Relaxed structures from a DFT study of these cases:
- an O vacancy with added S near the interface of amorphous HfO2 on amorphous In2O3
- an O vacancy near the interface of amorphous HfO2 on amorphous In2O3

They can include metastable forms and reference structures, such as a clean host or a free molecule. Learned potentials proposed many of the starting structures, and made any amorphous part.

A periodic cell (Hf40In52O157S, charge +3, net moment 1 μB), relaxed in r2SCAN:
250
Lattice="11 0 0 0 11 0 0 0 26.2338" pbc="T T T"
O 10.879 9.506 0.004
O 9.531 7.154 0.245
Hf 7.725 8.161 0.209
Hf 5.638 5.465 0.326
O 5.848 9.474 0.266
O 0.01 4.58 0.431
In 1.836 5.692 0.537
O 3.935 6.428 0.512
In 9.834 0.257 0.63
O 1.066 0.827 0.597
O 7.734 0.913 0.744
O 2.734 3.685 0.997
O 2.794 9.666 1.131
In 5.74 0.346 1.4
In 0.778 2.908 1.432
In 4.322 8.278 1.382
O 3.789 1.27 1.597
O 6.551 7.165 1.632
O 8.686 9.356 1.652
O 9.923 1.994 1.918
In 10.747 8.314 1.88
In 7.941 2.856 2.049
O 5.613 4.587 2.102
O 1.526 7.207 2.069
In 2.142 0.136 2.477
O 6.117 2.008 2.668
In 4.216 3.053 2.7
O 1.018 4.711 2.933
O 0.229 10.141 3.077
O 8.234 4.664 3.196
O 5.646 10.152 3.235
O 1.371 1.923 3.319
In 7.516 9.171 3.317
O 4.312 7.443 3.37
In 6.402 5.979 3.46
In 10.178 5.329 3.639
O 10.024 7.44 3.727
In 2.395 6.39 3.762
In 10.307 1.405 3.953
O 8.277 1.934 4.086
O 3.528 4.488 4.172
O 7.13 7.591 4.513
O 2.702 10.505 4.522
In 6.366 0.908 4.571
O 4.341 1.961 4.652
In 1.618 3.555 4.669
In 4.277 9.003 4.828
O 10.449 3.41 4.863
O 7.94 10.378 4.949
In 0.807 9.505 5.024
In 8.226 3.648 5.343
O 2.273 7.982 5.258
O 6.379 5.021 5.405
O 1.314 5.537 5.583
In 8.928 7.511 5.613
O 10.767 0.402 5.715
O 9.249 5.492 5.747
In 4.813 3.664 5.816
In 3.23 0.814 6.137
O 6.711 2.403 6.193
O 5.143 10.655 6.162
O 1.863 2.524 6.482
O 10.399 8.792 6.505
O 4.638 7.872 6.624
In 9.048 10.491 6.663
In 10.814 4.766 6.945
In 2.633 6.674 6.966
In 6.009 6.288 7.148
O 4.167 5.136 7.25
O 7.614 7.803 7.239
O 4.252 2.264 7.467
O 9.746 3.002 7.543
In 0.364 1.511 7.564
O 1.925 10.838 7.658
In 6.059 1.309 7.831
In 5.765 9.287 7.853
O 7.459 10.715 8.05
O 1.545 4.947 8.175
O 10.177 0.005 8.43
In 2.969 3.536 8.475
O 10.074 6.123 8.49
O 7.261 5.099 8.591
O 1.722 7.623 8.594
In 0.444 9.243 8.614
O 4.764 10.893 9.002
In 8.267 7.069 9.112
O 5.857 7.59 9.108
In 8.68 3.431 9.313
O 1.537 2.109 9.41
In 2.726 0.276 9.62
O 6.674 2.309 9.58
O 9.618 8.723 9.7
In 0.843 6.041 9.787
In 8.701 10.728 9.983
O 10.31 4.52 10.1
O 4.033 4.064 10.164
In 6.023 4.399 10.153
O 1.401 9.922 10.499
O 9.425 1.791 10.617
In 5.689 0.72 10.828
O 6.819 9.956 10.772
In 0.397 2.872 11.067
In 5.813 7.961 11.128
O 7.898 7.202 11.185
O 7.8 4.189 11.272
O 3.709 0.878 11.384
O 1.623 4.725 11.459
O 0.496 7.147 11.515
O 5.685 5.809 11.728
In 9.655 8.203 11.833
In 3.628 5.182 11.939
O 3.661 7.435 11.911
In 1.939 8.643 12.037
O 9.114 10.273 12.083
In 8.334 2.546 12.381
O 6.768 1.175 12.52
O 1.058 1.591 12.746
O 10.257 3.634 12.794
In 7.622 5.732 12.793
In 0.17 5.498 12.972
In 3.183 1.911 13.078
O 4.481 3.476 13.133
O 5.888 8.746 13.083
In 10.627 0.003 13.283
In 7.285 10.294 13.304
O 9.412 6.732 13.399
O 0.137 8.987 13.38
O 3.051 9.182 13.762
O 9.324 1.597 14.012
O 3.793 5.778 14.049
O 7.292 3.778 14.143
Hf 4.408 7.737 14.06
O 1.53 3.993 14.184
O 6.364 6.339 14.469
Hf 0.174 2.641 14.607
O 3.771 0.879 14.789
Hf 5.306 4.373 14.778
O 0.628 6.411 14.825
O 8.641 9.322 14.788
O 0.571 0.53 15.122
O 7.009 0.496 15.194
Hf 10.402 8.066 15.19
In 2.34 10.415 15.283
Hf 2.295 5.439 15.529
Hf 8.062 2.403 15.57
O 9.771 3.761 15.63
O 5.425 8.475 15.734
O 1.19 8.764 15.839
O 3.578 3.818 15.937
O 3.207 7.156 16.105
O 5.998 2.822 16.179
O 9.029 6.652 16.192
Hf 5.166 0.971 16.316
Hf 6.999 6.986 16.382
O 9.307 1.064 16.589
O 0.977 2.453 16.576
Hf 8.238 10.335 16.579
O 5.646 5.448 16.661
S 4.559 9.437 16.759
O 10.033 9.37 16.993
Hf 9.4 4.904 17.254
Hf 0.185 0.822 17.442
O 8.073 3.411 17.436
O 1.703 5.02 17.388
O 7.303 8.672 17.391
Hf 2.24 8.277 17.486
O 6.583 0.321 17.662
O 3.733 1.179 17.67
Hf 2.608 3.144 17.684
O 1.684 10.417 17.685
Hf 6.271 4.149 18.006
O 0.528 7.344 18.072
O 7.582 5.819 18.176
O 4.451 3.5 18.542
O 10.562 4.492 18.781
O 8.56 10.255 18.863
O 1.505 1.678 18.951
Hf 10.104 8.676 18.976
Hf 6.525 9.804 19.043
O 10.095 1.568 19.056
O 3.05 6.509 19.298
O 2.937 9.088 19.34
Hf 2.917 0.158 19.418
Hf 1.166 5.804 19.39
O 5.806 7.946 19.396
O 2.157 3.924 19.645
O 8.927 7.393 19.832
O 4.916 10.706 19.92
Hf 0.218 2.956 20.148
O 6.157 4.546 20.069
Hf 7.101 6.507 20.242
O 10.661 10.037 20.282
Hf 8.916 0.635 20.43
Hf 4.139 3.66 20.535
Hf 3.999 7.721 20.478
O 7.207 1.842 20.594
O 0.408 7.502 20.563
O 3.696 1.722 20.771
O 7.176 10.278 21.018
O 0.287 4.951 21.171
O 8.453 5.203 21.225
O 9.571 2.542 21.339
O 1.97 10.805 21.276
O 5.443 6.71 21.502
Hf 5.637 0.797 21.551
Hf 7.482 3.547 21.817
Hf 0.912 9.132 21.761
O 3.225 4.774 21.931
Hf 9.88 6.587 21.86
O 1.092 2.506 21.983
O 7.801 7.615 22.017
O 2.771 8.057 22.032
O 5.397 2.889 22.138
O 9.308 0.173 22.358
O 10.026 8.58 22.623
O 4.264 10.976 22.749
Hf 2.467 1.102 22.858
Hf 8.04 9.604 22.882
Hf 1.329 4.478 23.006
O 6.47 4.842 23.152
O 0.68 6.517 23.15
Hf 10.225 1.83 23.298
Hf 6.458 6.856 23.389
O 6.79 0.364 23.499
O 8.207 2.827 23.515
Hf 4.452 4.435 23.599
O 6.155 8.885 23.621
O 0.801 0.65 23.844
O 3.011 2.87 23.797
O 1.179 9.082 23.833
O 9.263 6.307 23.885
O 10.765 3.707 23.994
O 4.553 6.468 23.96
Hf 2.631 7.338 24.016
O 2.503 5.254 24.493
Hf 5.032 10.336 24.543
Hf 10.484 7.917 24.679
O 8.584 9.036 24.786
O 3.137 0.465 24.884
O 3.538 8.939 24.927
O 9.355 1.163 25.026
Hf 7.434 1.823 25.108
In 9.429 4.803 25.358
O 6.909 6.579 25.396
O 5.02 3.89 25.476
O 5.501 1.143 25.592
O 1.279 7.376 25.599
Hf 1.794 10.119 25.592
In 3.574 2.271 25.878
O 7.84 3.659 26.213

A periodic cell (Hf40In52O157S, charge +3, net moment 1 μB), relaxed in r2SCAN:
250
Lattice="11 0 0 0 11 0 0 0 26.2338" pbc="T T T"
O 10.845 9.472 0.015
Hf 7.713 8.125 0.202
O 9.512 7.127 0.265
O 5.836 9.459 0.272
O 0.031 4.541 0.444
Hf 5.661 5.403 0.352
In 1.882 5.623 0.436
O 3.95 6.371 0.545
In 9.782 0.226 0.604
O 1.045 0.75 0.616
O 7.702 0.917 0.735
O 2.731 3.639 0.99
O 2.726 9.515 1.207
In 0.774 2.81 1.321
In 5.752 0.317 1.425
In 4.39 8.239 1.396
O 3.79 1.217 1.609
O 6.532 7.14 1.631
O 8.642 9.354 1.648
O 9.901 1.966 1.881
In 10.663 8.334 1.898
In 7.93 2.872 2.071
O 5.613 4.545 2.134
O 1.461 7.1 2.065
In 2.139 0.12 2.48
O 6.124 1.975 2.681
In 4.207 3.01 2.725
O 1.082 4.988 2.892
O 8.276 4.751 2.99
O 0.232 10.137 3.071
O 1.403 2.009 3.242
O 5.641 10.116 3.238
O 4.295 7.47 3.387
In 7.516 9.154 3.351
In 6.513 5.92 3.466
In 10.148 5.356 3.609
O 10.029 7.471 3.736
In 10.314 1.442 3.908
In 2.476 6.421 3.851
O 8.289 2.032 4.12
O 3.533 4.473 4.178
O 7.183 7.556 4.525
O 2.699 10.546 4.509
In 6.377 0.925 4.596
O 4.364 1.965 4.666
O 10.507 3.46 4.677
In 1.625 3.599 4.676
In 4.283 9.038 4.846
O 7.961 10.441 4.902
In 0.822 9.561 5.042
O 2.282 8.028 5.283
O 6.451 4.976 5.413
In 8.319 3.583 5.549
O 1.352 5.563 5.595
O 10.764 0.467 5.673
O 9.277 5.476 5.68
In 8.98 7.505 5.675
In 4.845 3.666 5.831
In 3.242 0.826 6.155
O 6.717 2.366 6.239
O 5.141 10.653 6.157
O 1.867 2.528 6.45
O 10.4 8.87 6.473
O 4.658 7.877 6.616
In 9.047 10.55 6.64
In 10.826 4.911 7.008
In 2.688 6.713 7.019
In 6.042 6.296 7.142
O 4.22 5.146 7.242
O 7.604 7.838 7.228
O 9.691 3.07 7.385
In 0.382 1.535 7.54
O 4.25 2.28 7.474
O 1.916 10.831 7.619
In 6.041 1.31 7.882
In 5.781 9.281 7.888
O 7.457 10.729 8.016
O 1.622 4.993 8.146
O 10.178 6.459 8.272
O 10.18 0.052 8.396
In 2.992 3.552 8.516
O 7.344 5.084 8.558
O 1.804 7.671 8.637
In 0.436 9.221 8.583
O 4.739 10.893 8.998
In 8.354 7.068 9.056
O 5.848 7.543 9.09
In 8.751 3.415 9.308
O 1.572 2.091 9.376
In 2.714 0.26 9.615
O 6.691 2.295 9.617
In 0.75 6.032 9.712
O 9.62 8.803 9.687
O 10.489 4.316 9.948
In 8.681 10.748 9.969
In 6.084 4.405 10.121
O 4.094 4.085 10.165
O 1.394 9.919 10.498
O 9.402 1.732 10.62
O 6.793 9.933 10.643
In 5.668 0.683 10.863
In 0.416 2.839 11.061
O 7.963 7.181 11.136
In 5.856 7.949 11.108
O 7.875 4.184 11.248
O 3.689 0.9 11.398
O 1.705 4.705 11.459
O 0.517 7.126 11.457
O 5.746 5.804 11.7
In 9.702 8.224 11.759
In 3.687 5.235 11.932
O 3.729 7.462 11.938
In 1.991 8.622 12.007
O 9.054 10.241 12.118
In 8.327 2.515 12.37
O 6.764 1.122 12.546
O 1.04 1.577 12.738
In 7.688 5.718 12.742
O 10.267 3.626 12.829
In 0.252 5.442 12.873
O 5.93 8.768 13.049
In 3.14 1.974 13.078
O 4.478 3.508 13.142
O 0.184 8.992 13.29
In 10.601 10.998 13.267
O 9.486 6.744 13.353
In 7.307 10.285 13.402
O 3.061 9.182 13.812
O 9.3 1.578 14.012
O 7.284 3.697 14.094
O 3.913 5.851 14.108
O 1.597 3.944 14.217
Hf 4.493 7.831 14.171
O 6.542 6.223 14.452
Hf 0.164 2.652 14.621
O 0.763 6.392 14.66
O 3.691 0.861 14.787
Hf 5.372 4.382 14.756
O 8.756 9.326 14.882
Hf 10.392 7.897 14.992
O 0.502 0.542 15.11
O 6.987 0.494 15.264
In 2.216 10.382 15.268
Hf 2.377 5.468 15.508
Hf 8.046 2.406 15.558
O 9.753 3.761 15.634
O 5.802 8.405 15.637
O 1.005 8.713 15.846
O 3.595 3.832 15.937
O 3.192 7.299 16.128
Hf 5.065 0.989 16.249
O 5.982 2.799 16.199
O 9.114 6.613 16.159
Hf 7.054 6.973 16.381
O 9.23 1.117 16.622
O 0.947 2.446 16.597
O 5.678 5.458 16.638
Hf 8.25 10.334 16.625
S 4.472 9.488 17.002
Hf 9.402 4.88 17.28
O 10.177 9.823 17.261
O 8.051 3.394 17.438
O 1.713 5.087 17.358
Hf 0.107 0.761 17.454
Hf 2.058 8.286 17.528
O 7.664 8.567 17.531
O 1.812 10.467 17.498
O 6.309 0.002 17.65
Hf 2.584 3.155 17.649
O 3.746 1.3 17.687
Hf 6.269 4.174 18.002
O 0.355 7.324 18.07
O 7.63 5.772 18.213
O 4.418 3.632 18.525
O 10.585 4.472 18.79
O 8.421 10.396 18.906
O 1.482 1.616 18.986
Hf 9.973 8.69 18.983
O 10.07 1.577 19.082
Hf 6.555 9.596 19.101
O 2.946 6.76 19.183
O 5.795 7.74 19.2
Hf 2.877 0.139 19.361
Hf 1.169 5.82 19.385
O 2.371 9.144 19.503
O 2.154 3.916 19.627
O 8.738 7.511 19.919
O 6.129 4.507 20.118
O 4.746 10.144 20.097
Hf 0.215 2.945 20.151
Hf 7.029 6.47 20.316
O 10.571 10.035 20.287
Hf 3.986 8.009 20.37
Hf 8.893 0.651 20.457
O 3.918 1.592 20.547
Hf 4.156 3.584 20.512
O 0.289 7.463 20.544
O 7.148 1.788 20.61
O 7.123 10.205 21.065
O 0.293 4.932 21.178
O 8.464 5.169 21.201
O 1.92 10.897 21.308
O 9.543 2.547 21.355
O 5.357 6.937 21.478
Hf 5.613 0.686 21.583
Hf 0.933 9.133 21.656
Hf 7.448 3.525 21.795
O 3.213 4.679 21.926
Hf 9.845 6.576 21.871
O 1.091 2.491 22.002
O 2.77 8.059 21.984
O 7.784 7.54 22.125
O 5.357 2.823 22.184
O 9.261 0.173 22.395
O 10.02 8.575 22.619
O 4.197 10.998 22.801
Hf 8.044 9.571 22.901
Hf 2.364 1.056 22.96
Hf 1.303 4.457 22.993
O 6.401 4.894 23.02
O 0.705 6.521 23.125
Hf 10.165 1.842 23.318
Hf 6.325 6.891 23.401
O 6.738 0.373 23.496
O 8.152 2.857 23.526
Hf 4.429 4.374 23.578
O 6.144 8.907 23.659
O 2.993 2.82 23.843
O 1.186 9.099 23.784
O 0.713 0.671 23.934
O 9.339 6.29 23.93
O 4.463 6.422 23.929
Hf 2.596 7.329 23.949
O 10.741 3.707 24.005
O 2.457 5.225 24.503
Hf 4.995 10.329 24.568
Hf 10.482 7.916 24.657
O 8.587 9.031 24.805
O 3.536 8.89 24.929
O 3.084 0.397 24.965
O 9.294 1.193 25.04
Hf 7.376 1.85 25.114
In 9.423 4.802 25.4
O 6.867 6.562 25.378
O 5.044 3.857 25.457
O 5.468 1.123 25.61
O 1.294 7.41 25.603
Hf 1.787 9.998 25.637
In 3.586 2.23 25.89
O 7.797 3.686 26.221

A periodic cell (Hf40In52O157S, charge +4), relaxed in r2SCAN:
250
Lattice="11 0 0 0 11 0 0 0 26.2338" pbc="T T T"
O 7.774 3.779 0.024
Hf 7.735 8.159 0.233
Hf 5.807 5.382 0.336
O 9.565 7.207 0.291
O 5.834 9.437 0.287
O 0.094 4.574 0.382
In 1.927 5.681 0.446
O 4.064 6.34 0.443
In 9.804 0.297 0.631
O 1.035 0.82 0.619
O 7.689 0.994 0.736
O 2.764 3.684 0.989
O 2.791 9.664 1.115
In 4.255 8.211 1.306
In 5.727 0.32 1.438
In 0.791 2.917 1.449
O 3.781 1.265 1.61
O 6.678 7.029 1.578
O 8.661 9.437 1.622
O 9.901 2.03 1.934
In 10.793 8.303 1.873
O 1.616 7.187 1.978
In 7.902 2.859 2.097
O 5.649 4.529 2.119
In 2.132 0.138 2.48
O 6.109 1.964 2.718
In 4.229 3.033 2.724
O 0.989 4.694 2.916
O 0.253 10.103 3.047
O 8.223 4.667 3.199
O 1.353 1.927 3.323
O 4.366 7.417 3.308
In 7.553 9.233 3.325
O 5.654 10.153 3.267
In 6.368 5.997 3.462
In 10.16 5.34 3.622
In 2.413 6.371 3.702
O 10.046 7.452 3.691
In 10.292 1.465 3.984
O 8.261 1.969 4.137
O 3.533 4.491 4.148
O 7.145 7.62 4.458
O 2.711 10.528 4.513
In 6.355 0.914 4.649
O 4.348 1.974 4.686
In 1.633 3.563 4.658
In 4.292 9.008 4.781
O 10.449 3.439 4.92
In 0.82 9.525 5.007
O 7.944 10.408 4.974
O 2.299 7.992 5.156
In 8.165 3.698 5.352
O 6.357 5.038 5.405
O 1.312 5.573 5.505
In 8.921 7.553 5.586
O 10.772 0.432 5.712
O 9.217 5.534 5.684
In 4.806 3.661 5.85
In 3.246 0.819 6.157
O 5.131 10.646 6.156
O 6.708 2.413 6.278
O 1.895 2.535 6.458
O 10.391 8.831 6.463
O 4.62 7.883 6.606
In 9.05 10.534 6.682
In 10.803 4.792 6.827
In 2.648 6.687 6.872
O 4.142 5.157 7.197
In 5.978 6.307 7.166
O 7.563 7.875 7.17
O 4.25 2.272 7.53
In 0.384 1.567 7.561
O 1.942 10.856 7.645
O 9.84 3.084 7.668
In 5.733 9.343 7.827
In 6.083 1.401 8.003
O 1.52 4.955 8.088
O 7.465 10.762 8.101
O 10.195 0.054 8.423
O 1.659 7.65 8.426
In 2.962 3.583 8.509
O 9.857 5.945 8.472
In 0.504 9.341 8.53
O 7.23 5.142 8.594
In 8.227 7.176 9.034
O 5.899 7.679 9.116
O 4.79 10.89 9.084
O 1.571 2.093 9.385
In 9.07 3.962 9.407
In 0.669 6.14 9.529
In 2.78 0.312 9.628
O 9.686 8.726 9.601
O 6.507 2.259 9.842
O 4.091 4.383 10.027
In 8.706 10.821 9.97
In 6.115 4.337 10.173
O 1.5 9.871 10.428
O 10.759 4.502 10.545
O 9.424 1.827 10.609
O 6.803 10.02 10.918
In 5.583 0.76 11.046
In 0.437 2.589 11.139
O 7.961 7.25 11.154
In 5.871 7.96 11.15
O 7.962 4.235 11.263
O 0.722 7 11.409
O 3.598 1.046 11.456
In 9.822 8.145 11.648
O 5.802 5.801 11.755
O 2.01 4.061 11.902
In 3.757 5.188 11.931
O 3.771 7.428 11.971
In 2.031 8.62 11.973
O 9.2 10.201 11.993
In 8.37 2.514 12.379
O 6.786 1.14 12.729
In 0.282 5.238 12.654
In 7.683 5.745 12.798
O 0.953 1.384 12.85
O 10.28 3.477 12.983
In 2.972 2.273 13.086
In 7.384 10.196 13.136
O 4.664 3.474 13.178
O 9.539 6.648 13.227
O 5.959 8.692 13.178
O 0.226 8.877 13.206
In 10.525 10.847 13.438
O 3.063 9.148 13.786
O 9.208 1.476 14.065
O 3.881 5.766 14.099
Hf 4.432 7.724 14.097
O 7.359 3.795 14.164
O 1.653 3.696 14.401
O 0.787 6.238 14.491
O 6.486 6.338 14.543
O 3.652 0.945 14.741
Hf 0.123 2.516 14.708
O 8.926 9.418 14.747
Hf 5.408 4.389 14.793
Hf 10.432 7.721 14.847
O 0.49 0.425 15.233
In 2.251 10.369 15.218
Hf 2.341 5.365 15.483
O 6.97 0.525 15.616
Hf 8.051 2.413 15.6
O 9.786 3.745 15.679
O 0.89 8.653 15.828
O 5.446 8.365 15.883
O 3.657 3.817 15.99
O 3.085 7.264 16.047
O 9.091 6.604 16.104
Hf 4.992 1.072 16.174
O 5.996 2.832 16.217
Hf 7.064 6.96 16.479
Hf 8.441 10.384 16.534
O 9.406 1.18 16.585
O 1 2.388 16.674
O 5.685 5.465 16.721
S 4.465 9.254 16.764
Hf 9.458 4.869 17.276
O 1.675 5.033 17.339
O 7.584 8.721 17.298
O 5.44 10.32 17.442
O 1.958 10.386 17.44
Hf 0.208 0.722 17.509
O 8.077 3.408 17.48
Hf 1.987 8.212 17.484
O 10.195 9.845 17.505
O 3.762 1.28 17.691
Hf 2.624 3.131 17.665
O 0.289 7.202 18.047
Hf 6.301 4.188 18.053
O 7.728 5.826 18.217
O 4.48 3.558 18.557
O 7.908 10.938 18.599
O 10.59 4.421 18.818
O 1.527 1.545 19.041
O 5.699 7.641 18.986
Hf 10 8.555 19.038
O 10.115 1.541 19.092
O 2.868 6.767 19.085
Hf 6.63 9.491 19.143
Hf 2.908 0.096 19.405
Hf 1.153 5.753 19.382
O 2.238 9.125 19.514
O 2.178 3.883 19.617
O 8.197 8.137 19.69
O 4.729 10.01 20.03
O 6.131 4.58 20.129
Hf 0.237 2.904 20.169
Hf 7.016 6.555 20.314
Hf 3.947 8.003 20.274
O 10.413 9.993 20.275
Hf 8.809 0.718 20.368
Hf 4.192 3.551 20.532
O 0.069 7.4 20.508
O 3.94 1.548 20.595
O 7.115 1.889 20.61
O 7.148 10.276 21.045
O 8.53 5.248 21.082
O 0.348 4.888 21.203
O 9.517 2.569 21.325
O 1.888 10.875 21.316
O 5.41 7.127 21.409
Hf 0.92 9.124 21.636
Hf 5.67 0.732 21.663
Hf 7.487 3.601 21.771
O 3.258 4.703 21.884
O 2.703 8.001 21.897
O 1.097 2.457 21.998
Hf 9.925 6.448 22.056
O 7.885 7.502 22.092
O 5.386 2.865 22.208
O 9.261 0.208 22.339
O 10.059 8.54 22.651
O 4.207 10.976 22.783
O 6.425 5.001 22.917
Hf 8.139 9.577 22.867
Hf 2.38 1.052 22.956
Hf 1.383 4.404 23.013
O 0.756 6.477 23.117
Hf 10.154 1.84 23.313
Hf 6.346 6.982 23.387
O 6.739 0.478 23.489
O 8.149 2.943 23.53
Hf 4.468 4.433 23.563
O 6.202 8.996 23.579
O 1.223 9.134 23.733
O 2.985 2.864 23.796
O 4.482 6.49 23.812
O 0.717 0.688 23.947
O 10.745 3.722 23.949
Hf 2.607 7.355 23.914
O 9.38 6.292 24.02
O 2.533 5.25 24.487
Hf 5.01 10.341 24.573
Hf 10.504 7.976 24.717
O 8.594 9.056 24.782
O 3.105 0.462 24.926
O 3.554 8.922 24.894
O 9.271 1.24 25.036
Hf 7.345 1.909 25.117
O 6.892 6.629 25.316
O 5.134 3.843 25.389
In 9.465 4.759 25.413
O 5.465 1.121 25.623
O 1.324 7.442 25.56
Hf 1.782 10.092 25.605
In 3.589 2.281 25.889
O 10.864 9.535 26.214

A periodic cell (Hf40In52O157S, charge +4), relaxed in r2SCAN:
250
Lattice="11 0 0 0 11 0 0 0 26.2338" pbc="T T T"
O 10.883 9.488 0.014
Hf 7.722 8.155 0.205
Hf 5.627 5.462 0.343
O 9.529 7.14 0.252
O 5.859 9.474 0.252
O 0.025 4.563 0.44
In 1.872 5.654 0.48
O 3.933 6.44 0.53
In 9.821 0.232 0.612
O 1.083 0.799 0.594
O 7.737 0.908 0.737
O 2.734 3.667 0.998
O 2.763 9.589 1.17
In 5.762 0.337 1.396
In 0.784 2.864 1.392
In 4.387 8.284 1.417
O 3.804 1.251 1.592
O 6.53 7.181 1.649
O 8.677 9.351 1.655
O 9.925 1.968 1.889
In 10.713 8.324 1.892
In 7.951 2.858 2.05
O 5.593 4.58 2.116
O 1.457 7.105 2.082
In 2.158 0.127 2.479
O 6.132 1.99 2.674
In 4.212 3.033 2.714
O 1.007 4.785 2.944
O 8.236 4.69 3.106
O 0.229 10.156 3.079
O 5.638 10.117 3.208
O 1.403 1.955 3.282
In 7.513 9.143 3.331
O 4.284 7.45 3.391
In 6.461 5.937 3.47
In 10.13 5.352 3.623
O 10.013 7.463 3.733
In 2.42 6.4 3.815
In 10.317 1.374 3.904
O 8.29 1.969 4.095
O 3.507 4.471 4.179
O 7.154 7.562 4.528
O 2.698 10.518 4.516
In 6.362 0.902 4.577
O 4.354 1.958 4.653
O 10.46 3.401 4.721
In 1.6 3.568 4.687
In 4.267 9.009 4.844
O 7.939 10.403 4.921
In 0.81 9.539 5.047
O 2.26 8 5.283
O 6.416 4.985 5.418
In 8.287 3.592 5.462
O 1.319 5.543 5.598
O 10.759 0.436 5.697
O 9.267 5.473 5.697
In 8.949 7.504 5.661
In 4.824 3.661 5.823
In 3.233 0.817 6.144
O 5.137 10.641 6.148
O 6.715 2.366 6.204
O 1.862 2.529 6.473
O 10.386 8.839 6.493
O 4.633 7.862 6.628
In 9.034 10.527 6.652
In 10.801 4.889 7.019
In 2.655 6.698 7.013
In 6.022 6.286 7.145
O 7.587 7.833 7.232
O 4.188 5.135 7.252
O 9.69 3.059 7.417
O 4.247 2.268 7.465
In 0.364 1.531 7.552
O 1.916 10.833 7.629
In 6.048 1.308 7.852
In 5.77 9.28 7.851
O 7.453 10.72 8.049
O 1.583 4.989 8.174
O 10.135 6.4 8.339
O 10.173 0.036 8.409
In 2.976 3.546 8.493
O 7.303 5.109 8.58
O 1.76 7.658 8.642
In 0.411 9.224 8.607
O 4.762 10.889 8.997
In 8.309 7.092 9.088
O 5.851 7.584 9.109
In 8.707 3.422 9.301
O 1.558 2.096 9.391
In 2.716 0.254 9.601
O 6.679 2.325 9.583
O 9.6 8.784 9.724
In 0.747 6.045 9.761
O 10.433 4.353 9.969
In 8.698 10.754 9.986
In 6.052 4.424 10.144
O 4.063 4.059 10.17
O 1.373 9.935 10.505
O 9.399 1.765 10.616
In 5.682 0.733 10.828
O 6.816 9.971 10.788
In 0.413 2.868 11.068
In 5.83 7.968 11.12
O 7.91 7.195 11.172
O 7.837 4.213 11.263
O 3.701 0.858 11.374
O 1.627 4.743 11.475
O 0.461 7.147 11.508
O 5.69 5.812 11.737
In 9.64 8.224 11.839
In 3.627 5.186 11.928
O 3.662 7.441 11.919
In 1.926 8.632 12.016
O 9.103 10.286 12.106
In 8.337 2.553 12.372
O 6.751 1.199 12.526
O 1.064 1.602 12.756
O 10.253 3.637 12.813
In 7.627 5.737 12.796
In 0.173 5.499 12.967
In 3.197 1.888 13.068
O 4.462 3.478 13.144
O 5.884 8.751 13.079
In 10.639 0.009 13.274
In 7.274 10.309 13.294
O 9.409 6.747 13.415
O 0.129 8.988 13.392
O 3.019 9.167 13.771
O 9.322 1.597 14.014
Hf 4.404 7.745 14.035
O 7.288 3.785 14.143
O 3.794 5.784 14.063
O 1.504 4.02 14.206
O 6.365 6.342 14.471
Hf 0.166 2.644 14.607
O 3.77 0.862 14.787
Hf 5.302 4.378 14.773
O 0.631 6.438 14.813
O 8.6 9.293 14.794
O 0.571 0.515 15.13
O 7.004 0.498 15.191
Hf 10.355 8.044 15.168
In 2.336 10.4 15.3
Hf 2.288 5.444 15.529
Hf 8.058 2.407 15.563
O 9.764 3.759 15.64
O 5.403 8.466 15.741
O 3.569 3.824 15.943
O 1.177 8.727 15.877
O 3.175 7.187 16.108
O 5.989 2.825 16.176
O 9.022 6.641 16.194
Hf 5.16 0.976 16.307
Hf 6.991 6.984 16.379
O 9.302 1.06 16.589
O 0.971 2.446 16.579
Hf 8.228 10.334 16.568
O 5.631 5.453 16.664
S 4.554 9.433 16.762
O 10.044 9.371 16.974
Hf 9.39 4.896 17.263
Hf 0.178 0.816 17.438
O 8.061 3.407 17.439
O 1.683 5.019 17.384
O 7.301 8.668 17.394
Hf 2.256 8.256 17.564
O 6.572 0.309 17.652
O 3.72 1.167 17.662
Hf 2.599 3.149 17.68
O 1.671 10.385 17.69
Hf 6.26 4.147 18.003
O 0.513 7.344 18.087
O 7.573 5.816 18.177
O 4.446 3.482 18.547
O 10.554 4.489 18.794
O 8.565 10.256 18.849
O 1.509 1.677 18.953
Hf 10.096 8.674 18.974
Hf 6.529 9.803 19.046
O 10.099 1.565 19.055
O 3.012 6.575 19.229
Hf 2.93 0.175 19.431
Hf 1.146 5.799 19.393
O 5.799 7.95 19.408
O 2.966 9.113 19.371
O 2.16 3.938 19.647
O 8.925 7.391 19.833
O 4.934 10.734 19.915
Hf 0.22 2.949 20.15
O 6.149 4.543 20.068
Hf 7.1 6.502 20.24
O 10.653 10.03 20.286
Hf 8.922 0.63 20.43
Hf 4.14 3.651 20.539
Hf 3.997 7.705 20.483
O 7.213 1.838 20.597
O 0.407 7.498 20.577
O 3.686 1.72 20.787
O 7.189 10.271 21.016
O 0.285 4.948 21.184
O 8.452 5.201 21.223
O 9.577 2.536 21.339
O 1.962 10.806 21.282
O 5.441 6.699 21.505
Hf 5.648 0.794 21.558
Hf 7.486 3.543 21.815
Hf 0.906 9.135 21.767
O 3.229 4.781 21.932
Hf 9.875 6.585 21.866
O 1.094 2.506 21.99
O 7.803 7.608 22.02
O 2.768 8.05 22.033
O 5.401 2.885 22.141
O 9.314 0.168 22.359
O 10.025 8.575 22.632
O 4.266 10.97 22.749
Hf 2.47 1.096 22.862
Hf 8.045 9.598 22.883
Hf 1.33 4.471 23.009
O 6.476 4.835 23.158
O 0.679 6.511 23.17
Hf 10.23 1.825 23.296
Hf 6.464 6.847 23.395
O 6.793 0.358 23.493
O 8.216 2.823 23.511
Hf 4.462 4.43 23.599
O 6.162 8.877 23.623
O 0.804 0.645 23.847
O 3.018 2.867 23.8
O 1.18 9.074 23.841
O 9.258 6.302 23.892
O 10.772 3.702 24.011
O 4.555 6.464 23.96
Hf 2.639 7.339 24.013
O 2.505 5.25 24.504
Hf 5.039 10.332 24.539
Hf 10.485 7.907 24.683
O 8.59 9.032 24.793
O 3.141 0.45 24.896
O 3.543 8.934 24.93
O 9.359 1.155 25.021
Hf 7.44 1.823 25.103
In 9.427 4.8 25.367
O 6.902 6.571 25.409
O 5.016 3.895 25.483
O 5.507 1.143 25.585
O 1.288 7.372 25.613
Hf 1.806 10.094 25.601
In 3.592 2.26 25.875
O 7.846 3.648 26.208
